Relaxed structures from a DFT study of an O vacancy near the interface of amorphous Al2O3 on amorphous InGaZnO4

They can include metastable forms and reference structures, such as a clean host or a free molecule. Learned potentials proposed many of the starting structures, and made any amorphous part.

A periodic cell (Al52Ga20In20O157Zn20), relaxed in r2SCAN:
269
Lattice="11 0 0 0 11 0 0 0 25.6374" pbc="T T T"
O 7.633 9.505 0.19
O 0.313 9.926 0.207
Ga 8.305 3.769 0.342
In 2.59 3.963 0.514
O 5.701 7.181 0.575
Zn 3.614 0.545 0.725
Zn 7.106 0.279 0.825
Ga 5.71 5.309 1.081
O 8.973 5.359 1.065
In 3.593 7.537 1.095
O 1.415 7.735 1.111
In 9.455 9.101 1.054
O 5.907 3.253 1.181
In 10.97 6.159 1.188
O 3.857 5.406 1.298
O 3.118 2.22 1.645
O 9.115 2.683 1.61
O 3.352 9.812 1.596
O 0.413 0.967 1.744
Zn 0.016 2.896 1.686
Zn 1.475 9.656 1.856
O 0.966 4.49 2.146
O 5.806 0.317 2.348
O 8.746 10.671 2.382
O 9.645 7.559 2.515
Ga 5.774 2.147 2.589
O 6.398 5.58 2.846
Zn 8.438 5.846 2.945
Ga 10.328 0.324 3.082
O 4.301 7.706 3.092
Ga 2.825 2.053 3.445
Zn 8.846 2.902 3.521
O 0.354 9.741 3.464
In 4.253 9.894 3.517
O 1.04 6.735 3.661
O 7.15 2.126 3.817
O 4.571 2.723 3.894
Zn 4.971 4.744 3.968
Ga 1.316 4.892 3.963
Ga 10.716 7.987 3.98
O 2.878 0.383 4.15
O 9.372 4.59 4.221
In 7.351 10.968 4.161
O 1.557 3.018 4.298
Zn 2.863 7.136 4.283
In 6.036 7.355 4.318
O 10.063 1.486 4.472
O 6.014 9.42 4.467
O 3.178 5.202 4.56
O 7.942 6.928 4.988
Zn 1.559 10.207 5.015
O 2.931 8.86 5.119
Ga 5.672 2.478 5.521
O 6.142 4.282 5.524
O 8.764 10.092 5.451
Zn 0.087 2.976 5.631
O 10.666 8.164 5.776
O 6.532 0.941 5.944
O 0.822 4.943 5.877
In 8.292 5.014 5.943
O 5.002 6.841 6.11
In 2.757 4.142 6.421
In 9.733 0.57 6.509
O 4.083 2.414 6.59
In 8.651 8.288 6.604
Zn 0.266 6.556 6.749
O 0.81 10.796 6.713
In 3.847 8.319 6.949
Zn 2.665 0.966 7.044
O 9.682 2.667 7.008
O 1.461 2.582 7.135
Zn 5.636 5.4 7.319
O 4.097 10.443 7.31
O 9.385 6.33 7.373
O 1.732 7.688 7.608
In 6.279 10.894 7.691
O 7.403 4.449 7.769
O 6.951 8.885 7.757
Ga 0.759 9.295 7.826
O 3.959 4.559 8.132
O 8.368 0.447 8.172
In 8.03 2.58 8.483
O 10.049 9.028 8.52
O 5.986 1.927 8.624
Ga 4.299 2.712 8.559
In 0.214 3.067 8.742
Zn 8.5 5.542 8.977
O 3.173 1.222 9.093
O 4.147 8.377 9.085
O 5.877 6.134 9.195
Ga 3.752 10.277 9.19
O 1.855 9.786 9.319
O 10.804 1.195 9.6
O 9.436 3.873 9.609
Zn 2.168 7.64 9.592
In 6.28 8.157 9.59
O 1.65 3.87 10.03
Ga 9.937 7.893 10.019
O 5.48 10.541 9.965
Zn 1.499 0.526 10.105
Ga 4.557 5.281 10.134
In 9.224 10.967 10.083
O 8.256 7.078 10.176
O 4.467 3.394 10.429
O 0.421 6.898 10.359
Zn 5.974 1.509 10.587
O 7.933 1.628 10.593
O 3.119 6.384 10.743
Ga 2.796 2.951 11.238
O 9.787 9.303 11.264
In 9.248 2.93 11.556
In 1.136 5.292 11.565
O 2.071 1.341 11.736
Zn 7.446 6.251 11.849
O 3.246 9.306 11.778
O 5.401 5.966 11.882
Ga 4.188 7.55 11.873
O 5.81 8.601 12.025
Zn 4.887 10.396 11.975
O 5.059 1.289 12.302
O 0.043 3.467 12.315
O 8.143 4.546 12.344
O 9.95 0.956 12.553
O 2.728 4.166 12.623
Ga 0.761 1.221 13.031
Ga 9.825 8.659 12.984
Zn 4.223 5.1 13.24
O 8.242 7.64 13.154
Ga 2.249 9.083 13.323
O 3.341 7.307 13.48
O 0.574 8.158 13.47
O 0.415 5.574 13.558
Ga 5.713 2.168 13.72
O 7.563 2.24 13.731
Ga 6.691 8.488 13.706
O 1.44 10.706 13.901
Al 7.825 4.05 13.974
In 8.649 0.535 14.138
Al 0.131 3.908 14.085
O 5.813 4.026 14.078
O 6.684 10.317 14.1
O 0.793 2.296 14.493
O 9.555 9.728 14.462
Al 0.636 6.842 14.684
O 9.438 3.711 14.776
O 7.565 5.453 15.127
O 3.089 9.235 15.105
O 5.772 7.62 15.157
O 4.133 5.675 15.321
Al 3.709 7.508 15.275
O 5.304 1.452 15.421
Al 5.817 5.278 15.488
Al 1.873 10.443 15.617
O 2.034 6.77 15.712
O 10.214 7.119 15.704
Al 6.239 10.956 15.697
O 3.104 3.332 15.914
O 0.827 4.333 15.883
Al 2.527 5.04 16.041
Al 9.864 8.888 15.973
O 7.898 0.352 16.209
Al 1.396 2.562 16.16
Al 8.61 6.447 16.22
O 8.218 8.247 16.383
O 0.442 9.634 16.428
O 2.117 0.963 16.454
Al 4.584 2.679 16.527
Al 9.544 3.469 16.499
O 5.564 9.746 16.742
O 5.724 4.04 16.83
Al 6.491 8.14 16.848
O 10.622 2.232 17
O 8.031 2.808 17.338
O 9.04 5.001 17.316
O 4.115 7.658 17.306
O 6.892 6.319 17.398
Al 7.239 4.382 17.681
Al 7.957 1.11 17.797
O 2.691 5.23 17.849
O 2.774 10.089 17.775
Al 4.283 9.318 17.861
O 4.29 1.832 18.016
Al 1.043 9.494 18.123
Al 2.652 0.963 18.237
O 1.608 2.664 18.245
Al 2.913 6.88 18.351
O 1.417 7.78 18.481
O 6.526 0.503 18.648
Al 10.996 1.675 18.659
O 6.752 8.509 18.659
O 10.328 9.037 18.725
O 9.383 0.786 18.801
Al 1.509 4.345 18.78
O 0.946 0.171 18.866
O 0.088 5.406 18.863
Al 7.248 6.868 19.149
Al 9.362 5.106 19.329
O 9.01 6.847 19.333
Al 10.803 7.325 19.25
O 7.535 4.686 19.404
Al 5.147 1.455 19.548
O 4.607 9.324 19.653
Al 9.545 10.265 19.716
Al 6.429 9.95 19.803
O 3.323 0.819 20
O 3.512 6.743 20.019
O 6.003 6.369 20.31
O 0.446 1.967 20.442
O 6.018 2.776 20.469
O 2.004 4.29 20.485
O 8.042 10.135 20.516
Al 1.045 0.202 20.752
Al 6.199 4.604 20.822
Al 4.928 7.751 20.788
O 2.04 9.688 20.821
O 5.63 0.313 20.901
O 9.814 4.599 20.951
O 0.233 7.316 20.956
Al 3.762 10.346 21.032
O 10.486 10.435 21.141
Al 3.065 5.523 21.216
O 6.295 8.733 21.448
Al 1.356 2.974 21.534
O 4.472 4.554 21.672
Al 6.648 1.632 21.848
Al 1.694 8.158 21.805
Al 0.159 5.716 21.891
O 3.688 8.375 21.996
Al 7.641 9.608 22.164
O 8.299 2.336 22.262
O 7.228 4.867 22.308
O 1.929 6.32 22.289
Al 8.887 4.179 22.429
O 1.093 0.511 22.529
O 2.76 2.465 22.524
O 0.516 3.995 22.67
O 3.924 10.936 22.797
Al 10.653 10.27 22.914
O 7.041 0.097 23.017
Al 4.213 3.354 22.954
O 9.806 5.943 23.048
O 9.118 9.072 22.99
O 5.661 2.37 23.146
O 0.802 8.869 23.26
Al 2.547 0.873 23.354
O 5.059 6.496 23.425
Al 4.195 7.966 23.64
Al 6.588 5.785 23.706
Al 9.31 7.455 23.772
Al 5.412 10.864 23.797
Al 8.748 1.734 23.894
O 10.055 0.554 24.174
O 9.354 3.551 24.192
O 7.605 7.179 24.179
O 5.424 9.145 24.243
Al 0.131 3.939 24.371
O 4.106 3.49 24.702
O 2.869 8.073 24.749
O 2.197 0.549 24.997
Al 1.082 8.399 25.016
Al 5.757 2.645 25.058
O 6.7 4.618 25.067
O 7.553 1.965 25.197
O 1.014 5.18 25.205
O 10.31 7.665 25.211
Al 6.612 8.25 25.211
O 5.24 0.837 25.262
O 0.624 2.584 25.357
Al 0.495 0.759 25.536

A periodic cell (Al52Ga20In20O157Zn20, charge +2), relaxed in r2SCAN:
269
Lattice="11 0 0 0 11 0 0 0 25.6374" pbc="T T T"
O 7.618 9.496 0.233
O 0.299 9.921 0.244
Ga 8.31 3.744 0.341
In 2.598 3.96 0.522
O 5.712 7.187 0.621
Zn 3.588 0.541 0.705
Zn 6.993 0.256 0.75
Ga 5.718 5.311 1.089
O 8.989 5.331 1.073
In 3.6 7.529 1.098
O 1.418 7.725 1.13
In 9.444 9.096 1.08
O 5.911 3.244 1.201
In 10.973 6.148 1.17
O 3.865 5.396 1.339
O 9.103 2.664 1.638
O 3.361 9.818 1.615
O 3.121 2.21 1.652
Zn 0.006 2.893 1.675
O 0.423 0.968 1.769
Zn 1.485 9.648 1.855
O 0.952 4.481 2.174
O 5.829 0.301 2.374
O 9.66 7.534 2.535
O 8.791 10.609 2.492
Ga 5.802 2.129 2.598
O 6.415 5.586 2.871
Zn 8.456 5.811 2.928
Ga 10.367 0.315 3.118
O 4.328 7.715 3.104
Ga 2.854 2.037 3.447
Zn 8.858 2.874 3.54
O 0.396 9.727 3.489
In 4.29 9.899 3.511
O 1.075 6.726 3.701
O 7.155 2.105 3.861
O 4.6 2.709 3.906
Zn 4.985 4.726 3.96
Ga 1.343 4.883 3.971
Ga 10.747 7.975 3.977
O 2.923 0.381 4.188
O 9.345 4.572 4.247
In 7.399 10.951 4.199
O 1.62 3.013 4.341
Zn 2.894 7.136 4.287
In 6.058 7.36 4.313
O 10.087 1.463 4.526
O 6.036 9.428 4.505
O 3.205 5.199 4.577
O 7.941 6.947 5.039
Zn 1.597 10.194 5.012
O 2.967 8.854 5.138
Ga 5.724 2.454 5.518
O 6.151 4.274 5.536
Zn 0.111 2.928 5.636
O 8.771 10.096 5.559
O 10.682 8.142 5.774
O 0.831 4.902 5.889
In 8.272 5.027 5.945
O 6.639 0.964 6.022
O 5.042 6.839 6.118
In 2.778 4.078 6.383
In 9.767 0.537 6.612
O 4.126 2.372 6.589
In 8.689 8.271 6.644
Zn 0.285 6.53 6.719
O 0.846 10.769 6.714
In 3.889 8.31 6.946
Zn 2.715 0.931 7.042
O 1.493 2.54 7.148
O 9.722 2.622 7.056
Zn 5.63 5.372 7.316
O 4.158 10.419 7.32
O 9.405 6.298 7.375
O 1.769 7.657 7.588
In 6.341 10.878 7.736
O 7.421 4.429 7.773
O 6.99 8.867 7.808
Ga 0.796 9.258 7.803
O 3.957 4.533 8.1
O 8.415 0.42 8.303
In 8.046 2.566 8.493
Ga 4.319 2.7 8.548
O 10.088 8.963 8.454
O 6.009 1.925 8.65
In 0.239 3.05 8.746
Zn 8.511 5.531 8.979
O 3.228 1.183 9.095
O 4.176 8.352 9.085
O 5.875 6.108 9.192
Ga 3.801 10.247 9.196
O 1.892 9.75 9.3
O 10.886 1.131 9.502
O 9.458 3.868 9.61
Zn 2.162 7.619 9.57
In 6.274 8.126 9.604
O 1.64 3.891 10.026
Ga 9.926 7.91 9.985
O 5.549 10.503 9.951
Zn 1.567 0.496 10.093
Ga 4.554 5.277 10.149
O 8.247 7.087 10.152
In 9.295 0.107 10.271
O 0.398 6.906 10.344
O 4.455 3.395 10.415
Zn 5.966 1.526 10.592
O 7.925 1.701 10.623
O 3.108 6.388 10.728
Ga 2.787 2.972 11.234
O 9.731 9.313 11.228
In 9.213 3.02 11.586
In 1.131 5.311 11.566
O 2.065 1.359 11.714
O 3.285 9.334 11.765
O 5.383 5.966 11.87
Zn 7.422 6.298 11.858
Ga 4.18 7.555 11.863
O 5.842 8.57 11.97
Zn 4.943 10.39 11.998
O 5.067 1.291 12.286
O 0.043 3.441 12.316
O 8.122 4.606 12.348
O 9.932 0.92 12.456
O 2.725 4.192 12.607
Ga 0.747 1.242 13.004
Ga 9.825 8.686 12.97
O 8.244 7.673 13.124
Zn 4.217 5.112 13.271
Ga 2.251 9.104 13.3
O 0.566 8.166 13.412
O 0.358 5.583 13.521
O 3.328 7.325 13.459
Ga 5.716 2.188 13.705
O 7.573 2.26 13.659
Ga 6.694 8.495 13.704
O 1.422 10.718 13.862
Al 7.793 4.085 13.975
In 8.643 0.566 14.13
Al 0.106 3.917 14.092
O 5.818 4.039 14.077
O 6.649 10.33 14.056
O 9.543 9.759 14.439
O 0.726 2.277 14.488
Al 0.612 6.854 14.649
O 9.404 3.716 14.767
O 7.554 5.501 15.095
O 5.761 7.636 15.131
O 3.075 9.255 15.071
O 4.127 5.694 15.302
Al 3.686 7.528 15.268
O 5.296 1.469 15.389
Al 5.819 5.333 15.52
Al 1.857 10.463 15.593
O 2.014 6.777 15.666
O 10.195 7.145 15.666
Al 6.213 10.964 15.672
O 0.817 4.344 15.832
O 3.088 3.345 15.88
Al 2.511 5.052 16.021
Al 9.848 8.91 15.964
O 7.874 0.371 16.174
Al 1.374 2.571 16.15
Al 8.6 6.464 16.21
O 2.107 0.978 16.428
O 8.201 8.267 16.362
O 0.43 9.652 16.399
Al 4.568 2.696 16.505
Al 9.507 3.471 16.495
O 5.548 9.755 16.721
O 5.712 4.053 16.817
Al 6.479 8.158 16.842
O 10.604 2.251 16.99
O 8.007 2.808 17.335
O 9.011 5.011 17.295
O 4.088 7.672 17.278
O 6.856 6.33 17.368
Al 7.219 4.381 17.686
O 2.762 10.102 17.748
Al 7.939 1.107 17.785
O 2.664 5.243 17.824
Al 4.269 9.33 17.852
O 4.284 1.843 17.99
Al 1.029 9.506 18.099
Al 2.642 0.977 18.217
O 1.595 2.675 18.22
Al 2.896 6.889 18.341
O 1.402 7.793 18.462
O 6.51 0.503 18.636
Al 10.983 1.679 18.648
O 6.728 8.511 18.649
O 10.312 9.046 18.694
O 9.37 0.783 18.778
Al 1.497 4.351 18.776
O 0.938 0.177 18.852
O 0.072 5.409 18.85
Al 7.227 6.868 19.141
Al 10.791 7.339 19.239
Al 9.349 5.122 19.329
O 8.993 6.861 19.309
O 7.517 4.712 19.398
Al 5.137 1.473 19.533
O 4.588 9.335 19.646
Al 9.531 10.265 19.702
Al 6.414 9.958 19.799
O 3.319 0.842 19.978
O 3.496 6.745 20.004
O 5.987 6.383 20.316
O 0.434 1.971 20.427
O 6.006 2.792 20.467
O 1.997 4.289 20.478
O 8.029 10.135 20.508
Al 1.027 0.205 20.742
Al 6.182 4.62 20.832
Al 4.905 7.765 20.775
O 2.045 9.705 20.832
O 5.616 0.329 20.894
O 0.222 7.328 20.947
O 9.796 4.62 20.952
Al 3.757 10.382 21.012
O 10.475 10.424 21.128
Al 3.048 5.53 21.21
O 6.268 8.75 21.448
Al 1.344 2.974 21.528
O 4.459 4.575 21.69
Al 6.635 1.646 21.843
Al 1.689 8.162 21.804
Al 0.143 5.724 21.887
O 3.671 8.338 22.006
Al 7.631 9.611 22.156
O 8.29 2.341 22.266
O 7.22 4.87 22.319
O 1.906 6.317 22.287
Al 8.882 4.181 22.433
O 1.066 0.523 22.522
O 2.746 2.469 22.533
O 0.493 3.987 22.666
O 3.908 10.935 22.791
Al 10.64 10.269 22.905
O 7.033 0.102 23.016
Al 4.199 3.363 22.961
O 9.104 9.073 22.994
O 9.806 5.943 23.065
O 5.648 2.374 23.154
Al 2.525 0.87 23.345
O 0.792 8.873 23.27
O 5.053 6.485 23.512
Al 4.186 7.959 23.649
Al 6.591 5.78 23.724
Al 9.307 7.459 23.779
Al 5.398 10.86 23.778
Al 8.734 1.721 23.89
O 10.045 0.544 24.188
O 9.347 3.543 24.209
O 7.608 7.173 24.204
O 5.416 9.147 24.256
Al 0.128 3.927 24.368
O 4.102 3.486 24.717
O 2.865 8.083 24.77
O 2.176 0.534 24.992
Al 1.075 8.404 25.023
Al 5.755 2.655 25.058
O 6.702 4.612 25.092
O 7.543 1.96 25.203
O 1.024 5.158 25.217
O 10.303 7.666 25.23
Al 6.602 8.243 25.218
O 5.238 0.826 25.267
O 0.613 2.576 25.372
Al 0.477 0.751 25.542

A periodic cell (Al52Ga20In20O157Zn20, charge +1, net moment 1 μB), relaxed in r2SCAN:
269
Lattice="11 0 0 0 11 0 0 0 25.6374" pbc="T T T"
O 7.624 9.496 0.216
O 0.304 9.919 0.23
Ga 8.304 3.75 0.346
In 2.591 3.957 0.522
O 5.705 7.179 0.601
Zn 3.599 0.538 0.718
Zn 7.036 0.261 0.785
Ga 5.712 5.306 1.09
O 8.98 5.339 1.072
In 3.595 7.528 1.099
O 1.415 7.725 1.123
In 9.448 9.095 1.074
O 5.91 3.243 1.195
In 10.97 6.148 1.181
O 3.859 5.396 1.322
O 9.105 2.667 1.63
O 3.356 9.809 1.608
O 3.118 2.21 1.651
Zn 0.006 2.889 1.684
O 0.416 0.962 1.762
Zn 1.48 9.647 1.859
O 0.957 4.479 2.163
O 5.814 0.304 2.364
O 8.769 10.632 2.448
O 9.653 7.54 2.529
Ga 5.788 2.132 2.598
O 6.406 5.577 2.862
Zn 8.447 5.821 2.94
Ga 10.349 0.314 3.109
O 4.317 7.706 3.1
Ga 2.84 2.038 3.449
Zn 8.852 2.878 3.538
O 0.376 9.727 3.48
In 4.274 9.891 3.516
O 1.06 6.723 3.682
O 7.15 2.107 3.846
O 4.586 2.709 3.904
Zn 4.979 4.728 3.97
Ga 1.329 4.88 3.969
Ga 10.735 7.973 3.98
O 2.902 0.375 4.17
O 9.356 4.574 4.237
In 7.381 10.954 4.191
O 1.59 3.009 4.324
Zn 2.881 7.129 4.288
In 6.05 7.353 4.318
O 10.073 1.466 4.509
O 6.028 9.42 4.488
O 3.191 5.194 4.571
O 7.943 6.932 5.018
Zn 1.58 10.193 5.016
O 2.952 8.851 5.131
Ga 5.7 2.457 5.523
O 6.147 4.269 5.534
O 8.769 10.089 5.522
Zn 0.097 2.94 5.636
O 10.678 8.143 5.776
O 0.824 4.913 5.883
In 8.281 5.014 5.947
O 6.596 0.949 5.996
O 5.024 6.833 6.116
In 2.766 4.1 6.401
In 9.751 0.543 6.585
O 4.103 2.384 6.59
In 8.676 8.272 6.634
Zn 0.278 6.534 6.737
O 0.833 10.775 6.716
Zn 2.688 0.94 7.046
O 9.7 2.636 7.04
In 3.872 8.308 6.95
O 1.476 2.554 7.145
Zn 5.631 5.377 7.319
O 4.132 10.423 7.318
O 9.398 6.302 7.375
O 1.756 7.662 7.598
In 6.316 10.879 7.726
O 7.411 4.434 7.774
O 6.969 8.867 7.786
Ga 0.78 9.265 7.812
O 3.954 4.539 8.117
O 8.393 0.425 8.268
In 8.034 2.568 8.493
O 10.071 8.973 8.472
O 5.994 1.923 8.641
Ga 4.305 2.699 8.554
In 0.226 3.055 8.746
Zn 8.504 5.533 8.98
O 3.2 1.194 9.096
O 4.162 8.357 9.09
O 5.872 6.112 9.196
Ga 3.777 10.254 9.194
O 1.874 9.758 9.31
O 10.85 1.152 9.538
O 9.448 3.87 9.614
Zn 2.161 7.623 9.582
In 6.275 8.132 9.598
O 1.64 3.878 10.034
Ga 9.928 7.9 9.996
O 5.514 10.519 9.962
Zn 1.535 0.502 10.098
Ga 4.55 5.273 10.142
In 9.259 0.062 10.227
O 8.248 7.08 10.164
O 4.455 3.388 10.426
O 0.404 6.899 10.355
Zn 5.957 1.523 10.594
O 7.915 1.683 10.62
O 3.109 6.381 10.738
Ga 2.786 2.958 11.241
O 9.755 9.302 11.245
In 9.221 2.992 11.577
In 1.129 5.3 11.569
O 2.063 1.345 11.725
O 3.262 9.317 11.772
O 5.386 5.962 11.877
Zn 7.427 6.279 11.855
Ga 4.179 7.55 11.868
O 5.822 8.581 12.001
Zn 4.912 10.389 11.986
O 5.057 1.286 12.3
O 0.042 3.437 12.324
O 8.13 4.585 12.356
O 9.928 0.924 12.484
O 2.72 4.175 12.621
Ga 0.742 1.232 13.011
Ga 9.821 8.667 12.977
O 8.238 7.655 13.141
Zn 4.213 5.106 13.257
Ga 2.243 9.091 13.31
O 0.565 8.156 13.442
O 0.372 5.573 13.538
O 3.33 7.313 13.47
Ga 5.711 2.175 13.717
O 7.566 2.25 13.696
Ga 6.687 8.488 13.709
O 1.419 10.709 13.876
Al 7.803 4.068 13.981
In 8.639 0.545 14.129
Al 0.113 3.907 14.095
O 5.812 4.031 14.081
O 6.664 10.322 14.081
O 9.546 9.741 14.45
O 0.74 2.272 14.497
Al 0.617 6.841 14.667
O 9.414 3.711 14.777
O 7.554 5.475 15.118
O 5.761 7.625 15.147
O 3.072 9.243 15.088
O 4.124 5.681 15.311
Al 3.69 7.516 15.273
O 5.299 1.459 15.41
Al 5.811 5.301 15.505
Al 1.853 10.453 15.599
O 2.018 6.769 15.688
O 10.199 7.128 15.688
Al 6.224 10.957 15.689
O 3.092 3.332 15.898
O 0.823 4.334 15.851
Al 2.517 5.041 16.031
Al 9.85 8.896 15.968
O 7.885 0.358 16.193
Al 1.379 2.561 16.157
Al 8.6 6.452 16.221
O 2.105 0.965 16.443
O 8.204 8.254 16.374
O 0.43 9.641 16.415
Al 4.572 2.684 16.52
Al 9.511 3.462 16.502
O 5.552 9.748 16.733
O 5.71 4.046 16.828
Al 6.48 8.146 16.848
O 10.607 2.244 17.002
O 8.007 2.804 17.339
O 9.02 5.001 17.311
O 4.096 7.662 17.293
O 6.872 6.322 17.39
Al 7.221 4.38 17.689
Al 7.943 1.104 17.794
O 2.673 5.232 17.837
O 2.764 10.092 17.769
Al 4.272 9.321 17.86
O 4.282 1.833 18.006
Al 1.032 9.497 18.112
Al 2.642 0.965 18.23
O 1.598 2.665 18.234
Al 2.9 6.881 18.348
O 1.405 7.783 18.472
O 6.513 0.498 18.645
Al 10.985 1.675 18.658
O 6.736 8.508 18.656
O 10.316 9.038 18.713
O 9.372 0.782 18.793
Al 1.5 4.343 18.781
O 0.936 0.171 18.862
O 0.077 5.403 18.859
Al 7.235 6.867 19.149
Al 10.794 7.329 19.248
Al 9.352 5.11 19.332
O 8.998 6.85 19.324
O 7.522 4.694 19.406
Al 5.137 1.46 19.544
O 4.594 9.325 19.653
Al 9.535 10.262 19.712
Al 6.418 9.951 19.805
O 3.317 0.826 19.993
O 3.5 6.739 20.013
O 5.992 6.372 20.317
O 0.437 1.966 20.438
O 6.008 2.78 20.472
O 1.999 4.285 20.483
O 8.032 10.131 20.515
Al 1.033 0.2 20.75
Al 6.188 4.608 20.831
Al 4.913 7.755 20.783
O 2.039 9.692 20.83
O 5.619 0.317 20.901
O 9.802 4.606 20.955
O 0.224 7.318 20.954
Al 3.755 10.36 21.025
O 10.476 10.427 21.138
Al 3.054 5.522 21.215
Al 1.348 2.97 21.534
O 6.279 8.737 21.451
O 4.463 4.561 21.685
Al 6.639 1.635 21.849
Al 1.688 8.156 21.808
Al 0.148 5.716 21.892
O 3.677 8.352 22.004
Al 7.634 9.605 22.163
O 8.292 2.334 22.267
O 7.221 4.865 22.317
O 1.915 6.315 22.29
Al 8.882 4.176 22.435
O 1.077 0.514 22.529
O 2.751 2.463 22.532
O 0.502 3.987 22.671
O 3.913 10.931 22.798
Al 10.643 10.265 22.913
O 7.035 0.095 23.019
Al 4.204 3.354 22.961
O 9.108 9.068 22.995
O 9.803 5.939 23.06
O 5.652 2.367 23.153
O 0.794 8.867 23.269
Al 2.533 0.867 23.353
O 5.053 6.485 23.473
Al 4.188 7.958 23.647
Al 6.587 5.778 23.719
Al 9.306 7.453 23.779
Al 5.402 10.857 23.79
Al 8.74 1.724 23.896
O 10.048 0.544 24.185
O 9.348 3.543 24.204
O 7.604 7.171 24.195
O 5.418 9.142 24.252
Al 0.127 3.928 24.373
O 4.102 3.482 24.713
O 2.865 8.074 24.762
O 2.185 0.537 24.998
Al 1.076 8.397 25.023
Al 5.755 2.646 25.062
O 6.698 4.61 25.083
O 7.546 1.958 25.202
O 1.018 5.164 25.214
O 10.304 7.662 25.225
Al 6.605 8.242 25.218
O 5.24 0.826 25.269
O 0.615 2.575 25.369
Al 0.483 0.75 25.544
